Relaxed point defects in ZnP2 (P21/c)

Each is one defect in a periodic cell, named by the atoms that it adds and removes. Nearby atoms may have rearranged, and its site needn't be the most stable one. Unless it was free, the lattice is the bulk crystal's, which may come from another functional.

One interstitial Co atom (CoP32Zn16, charge +3), loosely relaxed in r2SCAN:
49
Lattice="7.1992 0 7.3583 1.6121 7.2645 -7.3586 -1.6121 7.2645 7.3586" pbc="T T T"
P 1.646 5.475 -4.422
Zn 1.73 9.062 -4.426
P 3.038 7.137 -4.193
Zn 4.042 6.474 -2.123
P 5.888 7.765 -1.602
Zn 0.917 1.85 -0.778
P 0.917 5.532 -0.775
Zn 0.935 9.071 -0.782
P 0.85 12.672 -0.805
P 2.231 3.778 -0.505
P 2.292 7.187 -0.548
P 2.228 11.011 -0.533
P 6.646 7.352 0.436
Co 0.827 6.869 1.095
Zn 3.13 4.308 1.658
P 3.001 6.681 1.684
Zn 3.089 11.594 1.651
Zn 4.902 7.983 1.988
P 5.071 3.096 2.063
P 5.027 10.355 2.081
P 0.137 5.55 2.883
Zn 0.114 9.08 2.937
P 1.378 3.771 3.229
P 1.517 7.196 3.261
P 1.362 11.039 3.254
P 5.819 3.484 4.108
P 5.834 10.764 4.107
P 5.739 7.372 4.207
P 7.111 9.028 4.444
Zn 7.049 5.457 4.464
P 2.139 4.138 5.281
P 2.132 11.397 5.295
Zn 2.312 6.492 5.499
Zn 4.071 2.888 5.682
P 4.192 7.83 5.715
Zn 4.098 10.221 5.714
P 0.534 7.132 6.94
P 4.929 7.389 7.732
P 4.939 3.443 7.888
P 5 10.744 7.908
P 6.337 1.802 8.14
Zn 6.086 5.411 8.083
P 6.329 8.988 8.122
Zn 6.323 12.668 8.136
P 1.31 6.723 8.959
Zn 3.206 7.992 9.419
P 4.16 7.373 11.55
Zn 5.5 5.461 11.755
P 5.518 9.049 11.8

One interstitial Co atom (CoP32Zn16, charge +1, atomic moments summing to 1.8 μB), loosely relaxed in r2SCAN:
49
Lattice="7.1992 0 7.3583 1.6121 7.2645 -7.3586 -1.6121 7.2645 7.3586" pbc="T T T"
P 1.648 5.492 -4.451
Zn 1.695 9.062 -4.44
P 3.048 7.149 -4.2
Zn 4.015 6.498 -2.106
P 5.873 7.788 -1.595
Zn 0.889 1.858 -0.778
P 0.842 5.489 -0.831
Zn 0.879 9.117 -0.807
P 0.826 12.689 -0.799
P 2.235 7.169 -0.58
P 2.212 3.792 -0.528
P 2.21 11.031 -0.526
P 6.637 7.397 0.443
Co 0.767 6.983 1.062
Zn 3.097 4.336 1.644
Zn 3.075 11.607 1.645
P 2.98 6.728 1.672
Zn 4.896 8.014 2
P 5.058 3.116 2.057
P 5.027 10.387 2.07
P 0.07 5.515 2.907
Zn 0.09 9.068 2.944
P 1.369 3.773 3.243
P 1.357 11.046 3.247
P 1.486 7.163 3.283
P 5.814 3.487 4.102
P 5.816 10.765 4.1
P 5.729 7.398 4.182
Zn 7.05 5.48 4.402
P 7.127 9.047 4.438
P 2.125 4.156 5.289
P 2.136 11.408 5.286
Zn 2.32 6.52 5.47
Zn 4.08 2.925 5.677
Zn 4.104 10.209 5.711
P 4.246 7.801 5.762
P 0.54 7.138 6.932
P 4.998 7.421 7.803
P 4.934 3.457 7.867
P 4.965 10.783 7.885
P 6.362 1.839 8.14
Zn 6.148 5.375 8.089
P 6.37 9.093 8.146
Zn 6.304 12.694 8.129
P 1.32 6.748 8.955
Zn 3.251 7.995 9.401
P 4.14 7.397 11.554
Zn 5.467 5.478 11.784
P 5.531 9.052 11.814

One interstitial Co atom (CoP32Zn16, charge -1), loosely relaxed in r2SCAN:
49
Lattice="7.1992 0 7.3583 1.6121 7.2645 -7.3586 -1.6121 7.2645 7.3586" pbc="T T T"
P 1.642 5.501 -4.443
Zn 1.691 9.074 -4.44
P 3.045 7.156 -4.206
Zn 3.947 6.504 -2.076
P 5.853 7.781 -1.593
Zn 0.888 1.877 -0.805
P 0.823 5.478 -0.761
Zn 0.908 9.107 -0.806
P 0.816 12.701 -0.802
P 2.21 3.796 -0.536
P 2.268 7.201 -0.549
P 2.199 11.04 -0.532
P 6.642 7.395 0.448
Co 0.917 6.811 1.152
Zn 3.101 4.385 1.641
P 3.038 6.755 1.617
Zn 3.061 11.604 1.64
Zn 4.9 8.028 2.015
P 5.05 3.112 2.055
P 5.028 10.393 2.077
P 0.032 5.541 2.881
Zn 0.097 9.039 2.931
P 1.339 3.804 3.234
P 1.344 11.041 3.243
P 1.494 7.198 3.256
P 5.799 3.507 4.104
P 5.807 10.776 4.112
P 5.729 7.408 4.199
P 7.127 9.063 4.448
Zn 7.083 5.504 4.475
P 2.119 4.158 5.28
P 2.138 11.411 5.277
Zn 2.282 6.524 5.382
Zn 4.069 2.926 5.701
Zn 4.097 10.2 5.729
P 4.209 7.799 5.753
P 0.534 7.15 6.911
P 4.97 7.386 7.788
P 4.945 3.477 7.878
P 4.992 10.729 7.904
P 6.363 1.842 8.129
Zn 6.177 5.377 8.093
P 6.403 9 8.139
Zn 6.297 12.67 8.131
P 1.305 6.758 8.94
Zn 3.253 7.992 9.377
P 4.126 7.4 11.552
Zn 5.486 5.495 11.76
P 5.512 9.065 11.793

One interstitial Co atom (CoP32Zn16, atomic moments summing to 1 μB), loosely relaxed in r2SCAN:
49
Lattice="7.1992 0 7.3583 1.6121 7.2645 -7.3586 -1.6121 7.2645 7.3586" pbc="T T T"
P 1.635 5.495 -4.432
Zn 1.692 9.072 -4.447
P 3.041 7.153 -4.221
Zn 3.975 6.523 -2.114
P 5.865 7.788 -1.592
Zn 0.891 1.865 -0.801
P 0.85 5.481 -0.768
Zn 0.885 9.102 -0.8
P 0.82 12.677 -0.795
P 2.264 7.171 -0.568
P 2.222 3.784 -0.526
P 2.213 11.021 -0.531
P 6.64 7.401 0.447
Co 0.873 6.915 1.152
Zn 3.118 4.361 1.642
P 3.014 6.73 1.605
Zn 3.069 11.598 1.643
Zn 4.892 8.008 2.02
P 5.058 3.111 2.06
P 5.031 10.383 2.072
P 0.052 5.542 2.911
Zn 0.091 9.04 2.918
P 1.357 3.794 3.228
P 1.345 11.041 3.246
P 1.492 7.17 3.286
P 5.812 3.49 4.105
P 5.816 10.766 4.101
P 5.726 7.397 4.202
P 7.128 9.049 4.442
Zn 7.062 5.484 4.471
P 2.124 4.148 5.276
P 2.132 11.423 5.278
Zn 2.302 6.515 5.434
Zn 4.085 2.931 5.693
P 4.209 7.816 5.749
Zn 4.095 10.22 5.707
P 0.529 7.134 6.916
P 4.963 7.42 7.78
P 4.946 3.486 7.877
P 4.972 10.763 7.89
P 6.364 1.85 8.126
Zn 6.157 5.424 8.102
P 6.374 9.056 8.131
Zn 6.3 12.686 8.141
P 1.311 6.745 8.939
Zn 3.248 7.993 9.378
P 4.126 7.391 11.548
Zn 5.47 5.478 11.778
P 5.523 9.045 11.794

One interstitial Co atom (CoP32Zn16, charge +2, atomic moments summing to 1.1 μB), loosely relaxed in r2SCAN:
49
Lattice="7.1992 0 7.3583 1.6121 7.2645 -7.3586 -1.6121 7.2645 7.3586" pbc="T T T"
P 1.663 5.463 -4.429
Zn 1.683 9.038 -4.44
P 3.043 7.135 -4.198
Zn 4.04 6.482 -2.117
P 5.89 7.764 -1.586
Zn 0.887 1.854 -0.777
P 0.908 5.505 -0.819
Zn 0.869 9.125 -0.796
P 0.867 12.685 -0.801
P 2.23 3.772 -0.51
P 2.264 7.19 -0.542
P 2.232 11.014 -0.532
P 6.657 7.371 0.448
Co 0.757 6.865 1.072
Zn 3.123 4.307 1.667
P 3.016 6.697 1.681
Zn 3.092 11.586 1.655
Zn 4.935 7.985 2.006
P 5.065 3.086 2.068
P 5.032 10.353 2.085
P 0.116 5.504 2.91
Zn 0.076 9.068 2.921
P 1.374 3.739 3.243
P 1.498 7.171 3.26
P 1.366 11.017 3.258
P 5.827 3.461 4.109
P 5.834 10.743 4.111
P 5.736 7.37 4.194
Zn 7.034 5.452 4.422
P 7.135 9.017 4.452
P 2.146 4.134 5.283
P 2.14 11.399 5.29
Zn 2.341 6.496 5.489
Zn 4.086 2.887 5.677
Zn 4.107 10.209 5.712
P 4.241 7.805 5.752
P 0.557 7.146 6.934
P 5.001 7.441 7.786
P 4.928 3.428 7.875
P 4.956 10.787 7.891
P 6.368 1.823 8.139
Zn 6.061 5.381 8.075
P 6.363 9.12 8.134
Zn 6.315 12.682 8.132
P 1.325 6.726 8.96
Zn 3.256 7.979 9.395
P 4.144 7.381 11.547
Zn 5.456 5.463 11.777
P 5.545 9.025 11.816
